Relaxed structures from a DFT study of these cases:
- a Ge dangling bond (backed by three Ge) with P in place of the Ge near the interface of Al2O3 on Ge(001)
- a Ge dangling bond (backed by three Ge) near the interface of Al2O3 on Ge(001)

They can include metastable forms and reference structures, such as a clean host or a free molecule. Learned potentials proposed many of the starting structures, and made any amorphous part.

A periodic cell (Al52Ge95H3O90P), relaxed in HSE06:
241
Lattice="11.3521 0 0 0 11.3521 0 0.9681 0.4424 29.8057" pbc="T T T"
O 8.531 8.743 0.086
Ge 5.012 10.547 0.444
Ge 2.026 1.996 0.537
Ge 4.388 4.229 0.479
Ge 7.458 1.415 0.667
P 10.632 4.877 0.652
Ge 7.518 7.408 0.815
Ge 1.031 6.499 0.855
Ge 9.873 9.711 0.866
Ge 3.341 0.329 1.897
Ge 5.977 2.935 1.907
Ge 0.301 3.178 1.946
Ge 3.086 5.74 1.961
Ge 5.881 8.78 1.987
Ge 8.99 5.814 2.065
Ge 0.23 8.477 2.079
Ge 8.785 0.088 2.174
Ge 1.767 10.124 3.216
Ge 7.391 4.407 3.325
Ge 4.484 7.265 3.331
Ge 10.292 1.604 3.361
Ge 4.647 1.599 3.501
Ge 1.802 4.34 3.512
Ge 7.361 10.018 3.542
Ge 10.211 7.238 3.641
Ge 5.976 5.862 4.749
Ge 0.376 0.164 4.751
Ge 8.811 2.985 4.785
Ge 3.099 8.694 4.765
Ge 5.998 0.139 4.91
Ge 3.194 2.948 4.923
Ge 0.341 5.768 4.896
Ge 8.782 8.661 4.977
Ge 4.603 4.44 6.249
Ge 4.534 10.063 6.245
Ge 10.274 10.129 6.241
Ge 1.746 1.528 6.288
Ge 7.432 1.574 6.278
Ge 10.229 4.371 6.258
Ge 7.356 7.21 6.304
Ge 1.723 7.264 6.256
Ge 8.856 0.165 7.691
Ge 0.294 2.962 7.674
Ge 5.999 3.001 7.676
Ge 3.161 5.843 7.662
Ge 8.82 5.795 7.678
Ge 0.292 8.67 7.671
Ge 5.947 8.663 7.683
Ge 3.155 11.463 7.697
Ge 4.576 1.559 9.1
Ge 10.253 1.573 9.128
Ge 1.724 4.405 9.08
Ge 7.427 4.386 9.106
Ge 10.222 7.235 9.107
Ge 4.55 7.25 9.104
Ge 1.717 10.065 9.091
Ge 7.401 10.081 9.089
Ge 6.022 0.17 10.539
Ge 3.104 2.943 10.509
Ge 8.819 2.971 10.542
Ge 6.002 5.832 10.467
Ge 11.664 5.821 10.532
Ge 3.108 8.647 10.503
Ge 8.795 8.652 10.53
Ge 11.687 11.5 10.501
Ge 4.573 4.4 11.818
Ge 4.523 10.086 11.87
Ge 10.24 10.12 11.882
Ge 1.698 1.529 12.005
Ge 7.447 1.568 12.02
Ge 10.268 4.354 11.951
Ge 7.361 7.218 11.959
Ge 1.705 7.276 11.976
Ge 5.942 3.048 13.31
Ge 3.182 5.779 13.253
Ge 8.839 5.783 13.328
Ge 5.876 8.671 13.304
Ge 11.63 8.774 13.354
Ge 3.151 11.437 13.39
Ge 8.965 11.52 13.415
Ge 11.56 2.866 13.459
Ge 1.806 4.316 14.64
Ge 7.365 10.098 14.595
Ge 4.652 1.503 14.726
Ge 10.194 7.317 14.689
Ge 7.455 4.332 14.78
Ge 4.477 7.21 14.754
Ge 1.654 10.158 14.917
Ge 10.129 1.63 15.155
Ge 11.775 5.895 15.832
Ge 6.458 0.503 15.97
Ge 6.263 6.065 15.997
Ge 8.551 8.582 16.035
Ge 3.103 2.793 16.109
Ge 2.781 8.359 16.159
Ge 7.924 2.487 16.38
Ge 0.575 0.439 16.563
O 7.457 7.252 16.669
O 1.508 7.063 16.822
H 11.051 5.215 17.009
O 1.765 1.91 17.083
O 6.372 3.141 17.378
O 9.089 9.5 17.385
H 5.957 11.512 17.361
O 3.593 9.117 17.466
O 3.576 3.544 17.647
O 5.785 5.847 17.722
O 8.699 2.332 18.052
O 11.712 10.985 18.07
O 6.472 9.151 18.209
Al 5.246 4.222 18.401
Al 1.835 3.145 18.574
Al 0.984 6.749 18.587
Al 6.595 7.35 18.553
Al 4.779 9.171 18.695
O 1.682 5.083 18.804
Al 7.04 2.398 18.974
O 11.403 3.056 18.979
Al 8.349 9.361 18.993
O 5.789 1.243 19.199
O 1.256 8.318 19.181
O 10.744 6.198 19.327
O 8.137 7.568 19.389
Al 11.693 9.773 19.375
Al 9.858 2.218 19.537
O 5.054 7.672 19.579
O 6.586 3.93 19.736
O 4.356 4.773 19.827
O 10.061 9.152 19.832
O 4.449 10.385 19.932
Al 11.189 4.571 20.029
O 7.707 10.642 20.055
O 2.484 3.005 20.225
Al 6.024 11.275 20.219
O 8.105 1.877 20.338
Al 2.699 4.919 20.33
Al 9.782 7.426 20.329
O 10.26 0.693 20.553
O 9.754 3.731 20.674
O 1.353 10.687 20.692
Al 5.608 4.418 21.139
O 2.943 6.567 21.085
Al 3.09 10.467 21.092
O 1.052 4.955 21.273
Al 4.515 7.488 21.267
Al 8.544 11.656 21.348
Al 8.39 3.111 21.599
Al 11.616 0.43 21.651
O 5.642 6.117 21.698
O 11.153 7.358 21.717
O 8.763 6.97 21.818
Al 2.713 2.384 21.874
Al 1.382 6.596 21.926
O 3.439 0.645 22.015
O 3.504 8.982 22.01
O 6.249 11.507 21.992
O 4.551 3.293 22.065
O 6.231 8.499 22.116
O 0.961 1.884 22.321
O 7.248 4.206 22.331
Al 7.061 6.968 22.284
O 8.799 1.665 22.566
O 8.49 10.33 22.674
Al 4.894 0.588 23.062
Al 10.026 7.09 23.055
Al 6.749 9.859 23.108
O 11.268 10.875 23.152
O 2.563 3.239 23.498
O 1.692 6.682 23.587
Al 4.284 3.446 23.813
Al 3.846 9.055 23.767
O 5.1 10.367 23.867
Al 0.885 2.681 24.048
O 7.376 6.427 23.952
Al 9.752 10.238 23.962
Al 7.093 4.573 24.093
O 10.366 5.774 24.231
O 9.996 8.447 24.172
O 4.811 1.814 24.314
Al 8.854 1.823 24.279
O 10.284 2.88 24.414
O 4.414 7.585 24.4
O 5.286 4.761 24.529
O 7.358 2.748 24.552
Al 1.039 10.896 24.561
Al 12.109 5.911 24.73
O 2.578 9.999 24.654
O 7.117 9.103 24.834
O 1.307 1.219 25.044
O 9.018 11.553 24.982
O 0.854 4.225 25.183
Al 9.918 4.38 25.382
Al 4.879 6.328 25.45
Al 7.618 7.453 25.372
O 11.207 10.054 25.582
O 8.14 4.692 25.658
Al 10.7 8.246 25.933
Al 5.159 1.453 26.056
O 12.002 6.975 26.14
O 6.563 11.713 26.168
Al 7.292 3.217 26.306
Al 6.395 9.96 26.264
O 9.025 7.628 26.4
Al 3.228 10.13 26.381
O 3.703 0.57 26.471
O 6.321 6.872 26.477
Al 2.099 1.432 26.741
O 2.744 3.084 26.672
O 3.747 5.872 26.736
Al 8.381 11.656 26.713
O 5.659 2.953 26.815
O 8.502 2.123 26.88
Al 12.225 3.828 26.963
O 10.421 4.032 27.037
O 2.727 8.496 27.005
O 4.857 9.586 26.956
O 1.676 10.969 27.229
Al 2.105 6.824 27.292
O 7.891 9.949 27.315
Al 11.246 10.561 27.431
O 11.914 2.15 27.476
Al 3.417 4.349 27.62
O 10.683 8.899 27.645
O 9.962 11.725 27.571
Al 10.117 2.262 27.751
O 1.739 5.079 27.861
Al 8.957 8.656 27.925
Al 6.373 6.823 28.285
Al 3.836 8.594 28.465
O 6.249 5.195 28.899
O 7.983 7.467 28.902
H 5.531 10.48 28.906
O 2.561 1.368 29.04
O 2.482 7.299 29.014
Al 2.115 11.045 28.995
O 5.207 7.764 29.077
O 11.755 10.775 29.297
O 9.573 2.581 29.409
O 3.942 3.78 29.368
O 3.268 9.92 29.465
O 7.288 0.733 29.69
